Relaxed structures from a DFT study of the coincidence interface of Rh(111) with Ti(0001)

They can include metastable forms and reference structures, such as a clean host or a free molecule. Learned potentials proposed many of the starting structures, and made any amorphous part.

A slab (Rh61Ti52), relaxed in r2SCAN with the first 13 atoms held:
113
Lattice="10.749 0 0 -5.3745 9.3089 0 0 0 28.7584" pbc="T T F"
Ti 9.09 0.489 22.759
Ti 1.235 1.205 22.759
Ti 4.129 1.921 22.759
Ti 7.023 2.637 22.759
Ti -0.832 3.353 22.759
Ti 2.062 4.069 22.759
Ti 4.956 4.785 22.759
Ti -2.899 5.501 22.759
Ti -0.005 6.217 22.759
Ti 2.889 6.933 22.759
Ti 5.783 7.649 22.759
Ti -2.072 8.365 22.759
Ti 0.822 9.081 22.759
Rh 2.076 0.952 7.514
Rh 4.765 0.97 7.542
Rh 10.124 0.964 7.547
Rh 0.715 3.284 7.503
Rh 3.415 3.295 7.503
Rh 6.095 3.294 7.547
Rh 8.775 3.278 7.542
Rh -0.644 5.615 7.514
Rh 2.056 5.628 7.503
Rh 4.754 5.639 7.514
Rh 7.429 5.62 7.542
Rh -1.965 7.941 7.542
Rh 0.717 7.949 7.547
Rh 3.395 7.96 7.542
Rh 6.097 7.955 7.542
Rh 7.437 0.966 7.559
Rh 2.07 2.512 9.626
Rh 0.71 4.841 9.626
Rh 3.407 4.854 9.626
Rh 0.732 0.19 9.684
Rh 3.417 0.175 9.67
Rh 6.097 0.186 9.717
Rh 8.782 0.195 9.717
Rh -0.629 2.513 9.684
Rh 4.755 2.516 9.684
Rh 7.431 2.516 9.717
Rh -1.987 4.843 9.67
Rh 6.087 4.856 9.684
Rh -3.312 7.172 9.709
Rh -0.632 7.161 9.684
Rh 2.06 7.177 9.684
Rh 4.757 7.189 9.67
Rh 2.062 4.069 11.747
Rh 0.737 1.742 11.804
Rh 3.428 1.717 11.786
Rh -0.658 4.062 11.786
Rh 4.739 4.085 11.804
Rh 0.71 6.38 11.804
Rh 3.416 6.428 11.786
Rh 6.084 1.748 11.904
Rh 8.79 1.746 11.904
Rh 7.401 4.074 11.883
Rh -1.981 6.367 11.868
Rh 6.074 6.422 11.868
Rh -3.281 8.727 11.868
Rh -0.612 8.69 11.883
Rh 2.061 8.713 11.904
Rh 4.772 8.752 11.883
Rh 2.193 2.531 14
Rh 0.665 4.724 14
Rh 3.328 4.951 14
Rh 4.575 0.89 14.112
Rh -1.948 3.482 14.112
Rh 7.222 5.658 14.135
Rh -1.894 7.743 14.135
Rh 3.559 7.835 14.112
Rh -4.517 8.115 14.135
Rh 7.437 0.966 14.189
Rh -0.459 1.176 14.15
Rh 5.828 3.332 14.15
Rh 0.818 7.699 14.15
Ti 2.556 0.588 15.455
Ti -1.2 5.382 15.455
Ti 4.83 6.237 15.455
Ti 0.671 2.9 15.829
Ti 3.77 3.448 15.829
Ti 1.746 5.858 15.829
Ti 5.832 1.461 16.121
Ti 8.668 2.109 16.121
Ti 6.822 4.237 16.136
Ti -0.463 8.107 16.136
Ti 2.436 8.638 16.121
Ti 5.202 9.172 16.136
Ti -3.312 7.172 16.217
Ti 1.243 1.223 18.159
Ti 4.053 1.868 18.228
Ti -0.839 3.445 18.228
Ti 2.062 4.069 18.21
Ti 4.936 4.783 18.159
Ti 0.007 6.201 18.159
Ti 2.972 6.894 18.228
Ti -2.777 5.51 18.318
Ti 5.73 7.54 18.318
Ti -2.141 8.466 18.318
Ti 9.084 0.514 18.368
Ti 7.004 2.619 18.368
Ti 0.847 9.074 18.368
Ti 0.043 0.009 20.633
Ti 2.892 0.762 20.598
Ti 5.749 1.439 20.648
Ti 8.69 2.191 20.648
Ti 0.816 2.87 20.596
Ti 3.724 3.589 20.596
Ti 6.588 4.35 20.633
Ti -1.216 5.004 20.598
Ti 1.646 5.748 20.596
Ti 4.511 6.441 20.598
Ti -0.444 7.848 20.633
Ti 2.496 8.577 20.648
Ti -3.312 7.172 20.668

A slab (Rh62Ti52), relaxed in r2SCAN with the first 13 atoms held:
114
Lattice="10.749 0 0 -5.3745 9.3089 0 0 0 28.7584" pbc="T T F"
Ti 9.089 0.496 22.759
Ti 1.233 1.212 22.759
Ti 4.127 1.928 22.759
Ti 7.021 2.644 22.759
Ti -0.834 3.361 22.759
Ti 2.06 4.077 22.759
Ti 4.954 4.793 22.759
Ti -2.901 5.509 22.759
Ti -0.007 6.225 22.759
Ti 2.887 6.941 22.759
Ti 5.781 7.657 22.759
Ti -2.074 8.373 22.759
Ti 0.82 9.089 22.759
Rh -1.655 5.14 7.428
Rh -3.016 7.479 7.428
Rh -0.31 7.488 7.428
Rh 1.025 0.494 7.455
Rh 3.708 0.508 7.452
Rh 6.4 0.507 7.455
Rh 9.089 0.496 7.479
Rh -0.307 2.819 7.455
Rh 2.375 2.825 7.464
Rh 5.055 2.827 7.464
Rh 7.748 2.823 7.455
Rh 3.713 5.146 7.464
Rh 6.395 5.139 7.452
Rh 1.04 5.151 7.452
Rh 2.369 7.48 7.455
Rh 5.049 7.472 7.455
Rh -1.66 6.702 9.532
Rh 1.032 2.042 9.612
Rh 3.724 2.048 9.621
Rh 6.404 2.055 9.612
Rh 9.096 2.052 9.612
Rh -0.316 4.362 9.587
Rh 2.366 4.366 9.621
Rh 5.052 4.383 9.621
Rh 7.749 4.37 9.591
Rh 1.029 6.708 9.591
Rh 3.707 6.701 9.612
Rh 6.39 6.708 9.587
Rh -3.01 9.028 9.591
Rh -0.306 9.036 9.587
Rh 2.363 9.034 9.612
Rh 5.058 9.021 9.612
Rh -3.014 5.924 11.679
Rh -0.309 5.919 11.679
Rh -1.658 8.264 11.679
Rh -0.297 1.249 11.777
Rh 2.386 1.267 11.782
Rh 5.066 1.275 11.801
Rh 7.755 1.301 11.777
Rh -1.652 3.62 11.788
Rh 1.025 3.59 11.801
Rh 3.714 3.599 11.813
Rh 6.397 3.615 11.782
Rh 2.358 5.915 11.782
Rh 5.051 5.933 11.801
Rh -4.334 8.236 11.788
Rh 3.684 8.248 11.777
Rh 1.004 8.25 11.788
Rh -1.66 6.702 13.823
Rh 3.868 0.253 14.038
Rh 1.176 0.381 14.021
Rh 6.512 0.504 14.05
Rh 9.089 0.496 13.997
Rh -0.366 2.723 14.05
Rh 7.77 3.01 14.021
Rh 0.739 5.14 14.038
Rh 6.535 5.405 14.038
Rh 2.196 7.406 14.021
Rh 4.995 7.57 14.05
Rh 2.373 2.791 14.098
Rh 5.084 2.842 14.098
Rh 3.685 5.165 14.098
Ti -1.402 4.858 15.34
Ti -3.387 7.4 15.34
Ti -0.193 7.848 15.34
Ti -0.037 0.181 16.064
Ti 2.797 0.878 16.074
Ti 5.653 1.389 16.086
Ti 8.549 2.06 16.064
Ti 0.83 3.025 16.086
Ti 3.714 3.599 16.127
Ti 6.529 4.165 16.074
Ti 1.816 5.754 16.074
Ti 4.659 6.384 16.086
Ti 2.629 8.556 16.064
Ti -2.891 5.567 18.149
Ti -0.062 6.204 18.149
Ti -2.028 8.335 18.149
Ti -0.932 3.439 18.215
Ti 5.898 7.702 18.215
Ti 0.801 8.965 18.215
Ti 9.089 0.496 18.338
Ti 1.188 1.267 18.332
Ti 4.123 1.932 18.34
Ti 6.997 2.577 18.332
Ti 2.066 4.078 18.34
Ti 4.953 4.787 18.34
Ti 2.958 6.953 18.332
Ti 2.882 0.687 20.627
Ti 5.792 1.426 20.641
Ti 8.721 2.183 20.646
Ti 0.793 2.886 20.641
Ti 6.652 4.335 20.627
Ti -1.249 5.053 20.556
Ti 1.608 5.776 20.627
Ti 4.557 6.486 20.641
Ti -3.294 7.171 20.556
Ti -0.438 7.883 20.556
Ti 2.437 8.644 20.646
Ti 5.359 9.28 20.646
Ti 3.714 3.599 20.658

A slab (Rh63Ti52), relaxed in r2SCAN with the first 13 atoms held:
115
Lattice="10.749 0 0 -5.3745 9.3089 0 0 0 28.7584" pbc="T T F"
Ti 9.09 0.499 22.759
Ti 1.234 1.215 22.759
Ti 4.128 1.931 22.759
Ti 7.022 2.648 22.759
Ti -0.833 3.364 22.759
Ti 2.061 4.08 22.759
Ti 4.955 4.796 22.759
Ti -2.9 5.512 22.759
Ti -0.006 6.228 22.759
Ti 2.888 6.944 22.759
Ti 5.782 7.66 22.759
Ti -2.073 8.376 22.759
Ti 0.821 9.092 22.759
Rh 2.68 0.023 7.346
Rh 5.364 0.017 7.348
Rh 8.053 0.019 7.347
Rh -1.35 2.348 7.346
Rh 6.71 2.348 7.349
Rh 1.337 2.353 7.347
Rh 4.025 2.352 7.349
Rh -2.686 4.675 7.348
Rh 2.68 4.683 7.348
Rh 5.372 4.675 7.349
Rh -4.033 7.003 7.347
Rh 4.027 7.004 7.346
Rh -0.006 0.022 7.35
Rh -0.006 4.678 7.351
Rh -1.348 7.003 7.351
Rh 1.337 7.002 7.351
Rh 0.004 1.568 9.5
Rh 2.681 1.574 9.487
Rh 5.358 1.576 9.496
Rh 8.055 1.573 9.487
Rh -1.336 3.89 9.496
Rh 1.357 3.906 9.496
Rh 4.032 3.909 9.496
Rh 6.716 3.89 9.496
Rh -2.698 6.208 9.496
Rh -0.006 6.228 9.5
Rh 2.684 6.245 9.496
Rh 5.369 6.228 9.487
Rh -4.047 8.55 9.5
Rh -1.365 8.549 9.496
Rh 1.323 8.569 9.496
Rh 4.025 8.567 9.5
Rh 0.04 3.139 11.646
Rh -2.704 7.733 11.646
Rh 2.647 7.812 11.646
Rh 1.328 0.767 11.693
Rh 4.007 0.772 11.665
Rh 6.693 0.807 11.665
Rh 9.431 0.804 11.693
Rh 2.7 3.137 11.665
Rh 5.369 3.125 11.669
Rh 8.087 3.122 11.665
Rh -1.335 5.439 11.673
Rh 6.714 5.43 11.665
Rh 1.342 5.471 11.673
Rh 4.012 5.481 11.665
Rh -0.024 7.773 11.673
Rh 5.347 7.803 11.693
Rh 8.061 0.156 13.901
Rh 1.451 2.278 13.901
Rh 4.063 2.317 13.943
Rh -1.214 2.356 13.867
Rh 6.721 2.399 13.943
Rh 5.322 4.66 13.943
Rh 6.594 6.941 13.901
Rh 3.952 7.118 13.867
Rh -2.755 9.211 13.867
Rh 5.326 0.042 13.983
Rh 8.06 4.63 13.983
Rh 0.071 4.666 13.973
Rh 2.72 4.703 13.983
Rh -1.397 6.943 13.973
Rh 1.308 7.075 13.973
Ti -0.006 0.022 14.102
Ti 2.924 0.823 15.983
Ti 5.822 1.429 16.013
Ti 8.584 2.159 15.983
Ti 0.626 2.915 15.979
Ti 3.673 3.58 16.013
Ti 6.61 4.366 16.013
Ti -1.289 5.096 16.014
Ti 1.616 5.683 16.014
Ti 4.598 6.393 15.983
Ti -3.191 7.337 15.979
Ti -0.345 7.906 16.014
Ti 2.547 8.431 15.979
Ti 9.117 0.499 18.254
Ti 1.22 1.191 18.254
Ti 4.152 1.92 18.281
Ti 7.021 2.674 18.281
Ti -0.877 3.373 18.269
Ti 2.03 4.02 18.255
Ti 4.933 4.781 18.281
Ti -2.936 5.569 18.255
Ti -0.006 6.228 18.251
Ti 2.902 6.901 18.269
Ti 5.769 7.684 18.254
Ti -2.042 8.41 18.269
Ti 0.889 9.095 18.255
Ti -0.006 0.022 20.56
Ti 2.86 0.759 20.628
Ti 5.77 1.45 20.632
Ti 8.672 2.135 20.628
Ti 0.818 2.859 20.623
Ti 3.718 3.614 20.632
Ti 6.618 4.31 20.632
Ti -1.255 5.037 20.629
Ti 1.65 5.741 20.629
Ti 4.575 6.481 20.628
Ti -3.335 7.199 20.623
Ti -0.412 7.905 20.629
Ti 2.5 8.626 20.623

A slab (Rh64Ti52), relaxed in r2SCAN with the first 13 atoms held:
116
Lattice="10.749 0 0 -5.3745 9.3089 0 0 0 28.7584" pbc="T T F"
Ti 9.1 0.481 22.759
Ti 1.245 1.197 22.759
Ti 4.139 1.913 22.759
Ti 7.033 2.63 22.759
Ti -0.822 3.346 22.759
Ti 2.071 4.062 22.759
Ti 4.965 4.778 22.759
Ti -2.89 5.494 22.759
Ti 0.004 6.21 22.759
Ti 2.898 6.926 22.759
Ti 5.792 7.642 22.759
Ti -2.063 8.358 22.759
Ti 0.831 9.074 22.759
Rh 1.454 1.918 7.302
Rh 4.139 1.913 7.302
Rh 6.822 1.912 7.303
Rh 9.514 1.916 7.3
Rh 0.109 4.243 7.31
Rh 2.798 4.238 7.303
Rh 5.485 4.236 7.302
Rh 8.171 4.238 7.31
Rh -1.239 6.568 7.31
Rh 1.449 6.568 7.3
Rh 4.14 6.564 7.293
Rh 6.827 6.566 7.3
Rh -2.579 8.899 7.303
Rh 0.102 8.895 7.302
Rh 2.791 8.896 7.293
Rh 5.485 8.898 7.293
Rh 0.127 1.142 9.441
Rh 8.179 1.139 9.44
Rh 2.789 5.8 9.44
Rh 5.476 5.773 9.441
Rh -3.927 8.111 9.44
Rh 1.438 8.134 9.441
Rh 4.139 8.119 9.428
Rh 2.8 1.14 9.459
Rh 5.478 1.141 9.459
Rh 6.828 3.449 9.457
Rh -1.224 3.464 9.452
Rh 1.464 3.475 9.457
Rh 4.138 3.459 9.459
Rh -2.586 5.783 9.452
Rh 0.103 5.803 9.452
Rh -1.251 8.125 9.457
Rh 1.463 0.344 11.616
Rh 4.137 0.355 11.639
Rh 6.836 0.381 11.616
Rh 9.55 0.37 11.581
Rh 0.131 2.709 11.615
Rh 2.79 2.694 11.639
Rh 5.489 2.691 11.639
Rh 8.204 2.69 11.621
Rh -1.236 5.016 11.622
Rh 1.434 5.046 11.621
Rh 4.117 5.016 11.616
Rh 6.832 4.987 11.615
Rh -2.596 7.314 11.621
Rh 5.471 7.308 11.581
Rh 0.079 7.354 11.615
Rh 2.77 7.372 11.581
Rh 4.048 6.578 13.808
Rh 5.519 8.812 13.808
Rh 2.849 8.969 13.808
Rh 1.522 1.851 13.907
Rh 6.856 1.941 13.93
Rh 9.637 1.893 13.885
Rh 5.393 4.21 13.907
Rh 8.199 4.195 13.927
Rh 0.133 4.289 13.927
Rh 2.757 4.253 13.93
Rh 6.746 6.471 13.885
Rh -1.29 6.566 13.927
Rh 1.407 6.685 13.885
Rh -2.571 8.856 13.93
Rh 0.126 8.988 13.907
Rh 4.139 1.913 13.952
Ti 0.763 2.887 15.945
Ti 6.67 4.35 15.945
Ti -0.392 7.812 15.945
Ti -0.071 0.126 15.986
Ti 2.894 0.773 16.018
Ti 5.749 1.406 16.018
Ti 8.569 2.167 15.962
Ti 3.773 3.561 16.018
Ti -1.236 5.016 15.988
Ti 1.704 5.623 15.962
Ti 4.696 6.453 15.986
Ti -3.231 7.259 15.962
Ti 2.417 8.47 15.986
Ti 9.06 0.483 18.241
Ti -0.84 3.319 18.222
Ti -2.904 5.522 18.222
Ti 0.036 6.209 18.222
Ti 2.917 6.891 18.241
Ti 5.814 7.676 18.241
Ti 1.242 1.209 18.254
Ti 4.139 1.913 18.284
Ti 7.016 2.659 18.255
Ti 2.054 4.033 18.255
Ti 4.977 4.774 18.254
Ti -2.029 8.357 18.255
Ti 0.822 9.066 18.254
Ti -0.003 0.009 20.62
Ti 2.891 0.718 20.632
Ti 5.798 1.43 20.632
Ti 8.684 2.145 20.626
Ti 0.833 2.871 20.626
Ti 3.727 3.592 20.632
Ti 6.621 4.298 20.626
Ti -1.236 5.016 20.619
Ti 1.665 5.734 20.626
Ti 4.56 6.452 20.62
Ti -3.308 7.17 20.626
Ti -0.412 7.88 20.626
Ti 2.484 8.588 20.62

A slab (Rh64Ti52), relaxed in r2SCAN with the first 13 atoms held:
116
Lattice="10.749 0 0 -5.3745 9.3089 0 0 0 28.7584" pbc="T T F"
Ti 9.093 0.472 22.759
Ti 1.238 1.188 22.759
Ti 4.132 1.904 22.759
Ti 7.026 2.62 22.759
Ti -0.829 3.336 22.759
Ti 2.065 4.052 22.759
Ti 4.959 4.768 22.759
Ti -2.896 5.484 22.759
Ti -0.002 6.2 22.759
Ti 2.892 6.916 22.759
Ti 5.786 7.632 22.759
Ti -2.069 8.348 22.759
Ti 0.825 9.064 22.759
Rh 1.341 0.769 7.304
Rh 4.028 0.768 7.306
Rh 6.717 0.774 7.306
Rh 9.404 0.77 7.304
Rh 0.001 3.091 7.3
Rh 2.688 3.094 7.306
Rh 5.372 3.097 7.313
Rh 8.061 3.098 7.306
Rh -1.348 5.423 7.296
Rh 1.343 5.423 7.296
Rh 4.027 5.426 7.306
Rh 6.712 5.423 7.306
Rh -2.696 7.752 7.3
Rh -0.002 7.754 7.296
Rh 2.689 7.757 7.3
Rh 5.371 7.752 7.304
Rh -0.006 4.643 9.435
Rh 2.678 4.632 9.446
Rh 8.049 4.663 9.446
Rh -1.349 6.982 9.435
Rh 1.349 6.976 9.435
Rh 0.015 9.305 9.446
Rh 8.076 0.003 9.456
Rh -1.344 2.328 9.454
Rh 1.34 2.303 9.456
Rh 4.033 2.311 9.457
Rh 6.723 2.33 9.457
Rh 5.362 4.65 9.457
Rh 4.022 6.975 9.454
Rh 6.7 6.986 9.456
Rh -2.685 9.298 9.454
Rh 5.372 9.303 9.462
Rh -0.014 1.548 11.636
Rh 2.707 1.533 11.632
Rh 5.394 1.554 11.625
Rh 8.06 1.571 11.632
Rh 1.335 3.837 11.601
Rh 4.025 3.849 11.625
Rh -1.373 3.902 11.606
Rh 6.697 3.887 11.625
Rh -2.717 6.224 11.601
Rh -0.002 6.2 11.57
Rh 2.674 6.162 11.606
Rh 5.35 6.187 11.632
Rh -4.025 8.537 11.636
Rh -1.307 8.536 11.606
Rh 1.376 8.539 11.601
Rh 4.033 8.515 11.636
Rh 1.27 5.35 13.806
Rh -1.374 5.524 13.806
Rh 0.098 7.726 13.806
Rh 4.125 0.742 13.919
Rh 9.422 0.741 13.93
Rh 1.307 0.768 13.93
Rh 6.808 0.766 13.922
Rh 2.636 3.019 13.922
Rh -0.101 3.088 13.891
Rh 5.372 3.097 13.947
Rh 8.036 3.194 13.919
Rh 3.957 5.355 13.919
Rh 6.673 5.506 13.922
Rh 2.742 7.67 13.891
Rh -2.648 7.842 13.891
Rh 5.388 7.782 13.93
Ti 2.829 0.748 15.952
Ti 5.704 1.441 15.984
Ti 8.679 2.069 15.952
Ti 0.928 2.897 15.984
Ti 3.772 3.638 15.984
Ti 6.641 4.212 15.984
Ti -1.187 4.864 15.979
Ti 1.747 5.842 15.979
Ti 4.609 6.474 15.952
Ti -3.328 7.046 15.984
Ti -0.567 7.894 15.979
Ti 2.393 8.657 15.984
Ti 5.372 9.303 16.036
Ti 4.105 1.91 18.23
Ti 7.034 2.593 18.23
Ti 2.057 4.084 18.24
Ti 4.978 4.788 18.23
Ti -2.864 5.474 18.24
Ti -0.002 6.2 18.219
Ti 0.8 9.042 18.24
Ti 9.07 0.462 18.269
Ti 1.242 1.212 18.269
Ti -0.837 3.284 18.26
Ti 2.94 6.934 18.26
Ti 5.805 7.617 18.269
Ti -2.11 8.381 18.26
Ti 2.892 0.703 20.63
Ti 5.785 1.422 20.623
Ti 8.686 2.146 20.63
Ti 0.829 2.861 20.629
Ti 3.716 3.577 20.623
Ti 6.616 4.292 20.623
Ti -1.232 5.002 20.621
Ti 1.651 5.734 20.621
Ti 4.539 6.442 20.63
Ti -3.31 7.15 20.629
Ti -0.425 7.864 20.621
Ti 2.474 8.589 20.629
Ti 5.372 9.303 20.631

A slab (Rh64Ti52), relaxed in r2SCAN with the first 13 atoms held:
116
Lattice="10.749 0 0 -5.3745 9.3089 0 0 0 28.7584" pbc="T T F"
Ti 9.088 0.498 22.759
Ti 1.232 1.214 22.759
Ti 4.126 1.93 22.759
Ti 7.02 2.646 22.759
Ti -0.835 3.362 22.759
Ti 2.059 4.079 22.759
Ti 4.953 4.795 22.759
Ti -2.902 5.511 22.759
Ti -0.008 6.227 22.759
Ti 2.886 6.943 22.759
Ti 5.78 7.659 22.759
Ti -2.075 8.375 22.759
Ti 0.819 9.091 22.759
Rh -0.972 2.2 7.306
Rh 1.717 2.206 7.306
Rh 4.404 2.202 7.303
Rh 7.089 2.2 7.304
Rh -2.312 4.525 7.308
Rh 0.372 4.529 7.314
Rh 3.061 4.529 7.307
Rh 5.75 4.523 7.301
Rh -3.657 6.854 7.297
Rh -0.973 6.857 7.307
Rh 1.711 6.855 7.306
Rh 4.401 6.854 7.296
Rh -5.002 9.186 7.296
Rh -2.311 9.189 7.301
Rh 0.37 9.183 7.304
Rh 3.053 9.183 7.3
Rh 0.39 1.428 9.446
Rh -2.322 6.064 9.448
Rh 3.049 6.094 9.446
Rh 5.743 6.072 9.436
Rh -3.652 8.406 9.435
Rh 4.4 8.413 9.434
Rh 3.076 1.434 9.456
Rh 5.746 1.426 9.462
Rh 8.439 1.421 9.453
Rh -0.967 3.743 9.458
Rh 7.09 3.734 9.457
Rh 1.723 3.762 9.458
Rh 4.405 3.758 9.455
Rh 0.362 6.083 9.457
Rh -0.979 8.406 9.455
Rh 1.7 8.418 9.454
Rh 4.407 0.638 11.637
Rh 1.75 0.66 11.602
Rh 7.099 0.66 11.636
Rh 9.817 0.659 11.603
Rh 0.395 2.987 11.624
Rh 3.059 3.003 11.633
Rh 5.736 2.979 11.637
Rh 8.458 2.965 11.632
Rh -0.974 5.283 11.626
Rh 1.697 5.321 11.625
Rh 4.376 5.332 11.607
Rh 7.085 5.268 11.604
Rh -2.327 7.594 11.609
Rh 0.349 7.621 11.631
Rh 5.746 7.629 11.57
Rh 3.031 7.657 11.599
Rh -3.734 6.778 13.817
Rh 4.371 6.951 13.802
Rh -4.906 9.153 13.8
Rh -0.869 2.175 13.915
Rh 1.81 2.192 13.921
Rh 4.422 2.174 13.932
Rh 7.06 2.203 13.932
Rh -2.355 4.452 13.925
Rh 0.376 4.534 13.946
Rh 5.647 4.517 13.89
Rh 3.036 4.623 13.921
Rh -1.042 6.792 13.92
Rh 1.673 6.942 13.92
Rh -2.262 9.105 13.895
Rh 0.388 9.22 13.928
Rh 3.105 9.275 13.887
Ti 10.586 0.049 15.979
Ti 2.804 0.8 15.99
Ti 5.776 1.448 16.036
Ti 8.603 2.202 15.951
Ti 0.731 2.898 15.98
Ti 3.71 3.523 15.956
Ti 6.704 4.356 15.979
Ti -1.204 5.091 15.986
Ti 1.67 5.665 15.984
Ti 4.597 6.323 15.979
Ti -3.225 7.297 15.978
Ti -0.365 7.923 15.95
Ti 2.446 8.497 15.985
Ti 1.206 1.193 18.239
Ti -0.864 3.364 18.229
Ti 2.063 4.049 18.231
Ti -2.915 5.542 18.239
Ti 0.01 6.244 18.23
Ti 2.915 6.929 18.24
Ti 5.778 7.658 18.219
Ti 9.043 0.528 18.259
Ti 4.103 1.918 18.271
Ti 7.021 2.67 18.268
Ti 4.943 4.741 18.259
Ti -2.031 8.387 18.262
Ti 0.833 9.073 18.268
Ti 10.731 0.014 20.62
Ti 2.88 0.739 20.63
Ti 5.78 1.452 20.631
Ti 8.674 2.161 20.63
Ti 0.818 2.881 20.623
Ti 3.718 3.605 20.63
Ti 6.61 4.318 20.629
Ti -1.253 5.035 20.623
Ti 1.649 5.75 20.624
Ti 4.55 6.46 20.62
Ti -3.318 7.191 20.622
Ti -0.429 7.9 20.63
Ti 2.472 8.607 20.628

A periodic cell (Rh96Ti52), relaxed in r2SCAN with the first 29 atoms held:
148
Lattice="10.749 0 0 -5.3745 9.3089 0 -5.3745 3.103 22.1486" pbc="T T T"
Rh 3.117 1.351 1.035
Rh 5.78 1.452 1.006
Rh 8.514 1.535 1.031
Rh -0.902 3.784 1.027
Rh 1.728 3.808 1.027
Rh 4.342 3.778 1.031
Rh 7.024 3.81 1.035
Rh 0.392 6.074 1.027
Rh -0.889 8.353 1.031
Rh 1.826 8.505 1.035
Rh 0.505 1.464 1.072
Rh -2.32 6.015 1.072
Rh 3.033 6.186 1.072
Rh 5.677 6.133 1.158
Rh -3.596 8.331 1.158
Rh 4.511 8.51 1.158
Ti -0.864 3.446 21.12
Ti 2.002 4.01 21.12
Ti -5.899 4.748 21.131
Ti 0.08 6.21 21.12
Ti -4.969 7.658 21.067
Ti -1.983 8.307 21.131
Ti 0.976 9.064 21.139
Ti -7.024 9.919 21.131
Ti -1.349 11.115 21.139
Ti -9.159 12.104 21.139
Ti -2.892 5.593 21.152
Ti 2.954 6.892 21.152
Ti -4.219 10.488 21.152
Rh 1.778 0.649 3.347
Rh -0.932 0.715 3.349
Rh 4.456 0.663 3.321
Rh 7.125 0.7 3.321
Rh 0.42 3.002 3.319
Rh 3.094 2.979 3.318
Rh 5.76 2.993 3.321
Rh 8.446 3.015 3.318
Rh -0.946 5.319 3.319
Rh 1.743 5.343 3.319
Rh 4.4 5.317 3.349
Rh 7.086 5.319 3.347
Rh -2.251 7.633 3.349
Rh 0.427 7.671 3.318
Rh 3.102 7.696 3.347
Rh -4.969 7.658 3.385
Rh -0.937 2.244 5.517
Rh 1.752 2.225 5.52
Rh 4.433 2.22 5.514
Rh 7.119 2.235 5.514
Rh 3.079 4.548 5.517
Rh 5.764 4.548 5.522
Rh -2.285 4.554 5.52
Rh 0.406 4.555 5.519
Rh -3.621 6.873 5.53
Rh -0.924 6.873 5.517
Rh 1.751 6.886 5.52
Rh 4.427 6.884 5.53
Rh -4.963 9.217 5.53
Rh -2.267 9.199 5.522
Rh 0.415 9.21 5.514
Rh 3.095 9.227 5.522
Rh 0.422 1.459 7.702
Rh 3.108 1.459 7.707
Rh 5.78 1.452 7.705
Rh 8.472 1.453 7.704
Rh -0.933 3.772 7.71
Rh 1.754 3.787 7.71
Rh 4.434 3.782 7.704
Rh 7.123 3.763 7.707
Rh -2.283 6.089 7.702
Rh 0.397 6.106 7.71
Rh 3.079 6.117 7.702
Rh 5.774 6.099 7.694
Rh -3.615 8.432 7.694
Rh -0.939 8.43 7.704
Rh 1.736 8.443 7.707
Rh 4.433 8.443 7.694
Rh -4.969 7.658 9.839
Rh -2.26 2.992 9.906
Rh 0.427 3.014 9.903
Rh 3.092 3.028 9.906
Rh 5.766 3.005 9.905
Rh -3.631 5.292 9.875
Rh -0.939 5.308 9.903
Rh 1.73 5.344 9.903
Rh 4.408 5.358 9.877
Rh -2.29 7.62 9.877
Rh 0.385 7.645 9.906
Rh 3.063 7.683 9.875
Rh -6.275 9.997 9.877
Rh -3.588 9.999 9.875
Rh -0.932 9.973 9.905
Rh 1.757 9.997 9.905
Rh -3.699 6.806 12.067
Rh 4.408 6.985 12.067
Rh -4.866 9.183 12.067
Rh -0.838 2.197 12.189
Rh 1.844 2.229 12.192
Rh 4.458 2.199 12.197
Rh 7.088 2.224 12.197
Rh -2.328 4.473 12.192
Rh 5.682 4.543 12.152
Rh 0.406 4.555 12.217
Rh 3.07 4.657 12.189
Rh -1.014 6.811 12.189
Rh 1.701 6.964 12.192
Rh -2.222 9.13 12.152
Rh 0.42 9.242 12.197
Rh 3.132 9.301 12.152
Ti -2.142 2.217 14.221
Ti 3.704 3.518 14.221
Ti -4.039 4.362 14.242
Ti 4.596 6.315 14.234
Ti -3.214 7.304 14.234
Ti -0.345 7.93 14.221
Ti 2.461 8.501 14.242
Ti -5.539 9.355 14.234
Ti -2.579 10.112 14.242
Ti 0.732 2.901 14.252
Ti -1.19 5.1 14.252
Ti 1.675 5.665 14.252
Ti 0.406 10.761 14.305
Ti -0.864 3.371 16.51
Ti 2.066 4.047 16.51
Ti 4.939 4.741 16.536
Ti -2.911 5.54 16.505
Ti 0.016 6.247 16.51
Ti 2.917 6.935 16.505
Ti -4.969 7.658 16.478
Ti -2.022 8.388 16.536
Ti -7.074 9.845 16.536
Ti -4.163 10.499 16.505
Ti -3.737 2.672 16.556
Ti 0.846 9.084 16.556
Ti -1.266 11.218 16.556
Ti -4.128 4.369 18.837
Ti -6.2 6.438 18.816
Ti -3.296 7.201 18.816
Ti 2.512 8.574 18.837
Ti -5.409 9.335 18.816
Ti -2.541 10.031 18.837
Ti 0.796 2.863 18.862
Ti 3.723 3.57 18.867
Ti -1.255 5.063 18.862
Ti 1.676 5.739 18.862
Ti -0.399 7.921 18.867
Ti 0.406 10.761 18.895
Ti -7.481 11.484 18.867
